Relaxed surfaces of ZnSe (P63mc)

Miller indices refer to the conventional cell with roughly a = 4.0 Å, c = 6.5 Å. A slab's termination, or an adsorbate's site, needn't be the most stable one. Unless it was free, the lattice is the bulk crystal's, which may come from another functional.

A (11-20) slab (14 Se and 14 Zn atoms), relaxed in r2SCAN:
28
Lattice="6.5698 0 0 0 6.9287 0 0 0 25.9408" pbc="T T F"
Se 2.505 1.244 6.831
Se 5.79 5.685 6.831
Zn 0.27 0.781 7.463
Zn 3.555 6.148 7.463
Zn 3.261 2.28 8.892
Zn 6.546 4.648 8.892
Se 5.74 2.312 8.973
Se 2.455 4.616 8.973
Se 2.453 1.163 10.955
Zn 6.559 1.155 10.987
Zn 3.274 5.773 10.987
Se 5.738 5.765 10.955
Zn 3.27 2.301 12.97
Se 5.729 2.314 12.97
Se 2.444 4.615 12.97
Zn 6.555 4.628 12.97
Se 2.453 1.163 14.985
Zn 6.559 1.155 14.953
Zn 3.274 5.773 14.953
Se 5.738 5.765 14.985
Zn 3.261 2.28 17.049
Se 5.74 2.312 16.968
Se 2.455 4.616 16.968
Zn 6.546 4.648 17.049
Zn 0.27 0.781 18.478
Zn 3.555 6.148 18.478
Se 2.505 1.244 19.109
Se 5.79 5.685 19.109

A (10-10) slab (8 Se and 8 Zn atoms), relaxed in r2SCAN:
16
Lattice="4.0003 0 0 0 6.5698 0 0 0 25.4878" pbc="T T F"
Se 2 2.564 6.79
Zn 2 0.365 7.544
Zn 0 3.193 8.023
Se 0 5.727 8.138
Se 0 2.448 10.4
Zn 0 6.559 10.477
Zn 2 3.257 11.559
Se 2 5.719 11.612
Se 2 2.434 13.876
Zn 2 6.542 13.929
Zn 0 3.274 15.01
Se 0 5.733 15.088
Se 0 2.443 17.35
Zn 0 6.478 17.465
Zn 2 3.65 17.943
Se 2 5.849 18.697

A (21-30) slab (16 Se and 16 Zn atoms), relaxed in r2SCAN:
32
Lattice="6.5698 0 0 0 10.5837 0 0 0 23.5422" pbc="T T F"
Se 2.502 8.393 6.825
Se 5.776 5.948 7.31
Zn 0.283 8.042 7.542
Zn 3.539 6.525 7.833
Se 2.515 1.581 8.079
Zn 3.171 9.898 8.627
Se 5.7 9.816 8.73
Zn 0.31 1.321 8.799
Zn 6.54 5.313 9.523
Se 2.447 5.265 9.582
Zn 3.245 2.929 9.939
Se 5.723 3.028 10.022
Se 2.428 9.069 10.864
Zn 6.526 9.055 10.952
Zn 3.252 6.785 11.327
Se 5.723 6.777 11.354
Se 2.438 2.295 12.188
Zn 6.537 2.287 12.215
Zn 3.241 0.017 12.591
Se 5.713 0.003 12.678
Se 2.438 6.044 13.52
Zn 6.53 6.143 13.603
Zn 3.256 3.758 14.019
Se 5.732 3.807 13.96
Zn 3.595 7.75 14.743
Se 2.415 9.839 14.813
Zn 6.456 9.757 14.915
Se 5.8 7.49 15.463
Zn 0.254 2.547 15.709
Zn 3.568 1.03 16
Se 2.491 3.124 16.232
Se 5.787 0.678 16.717
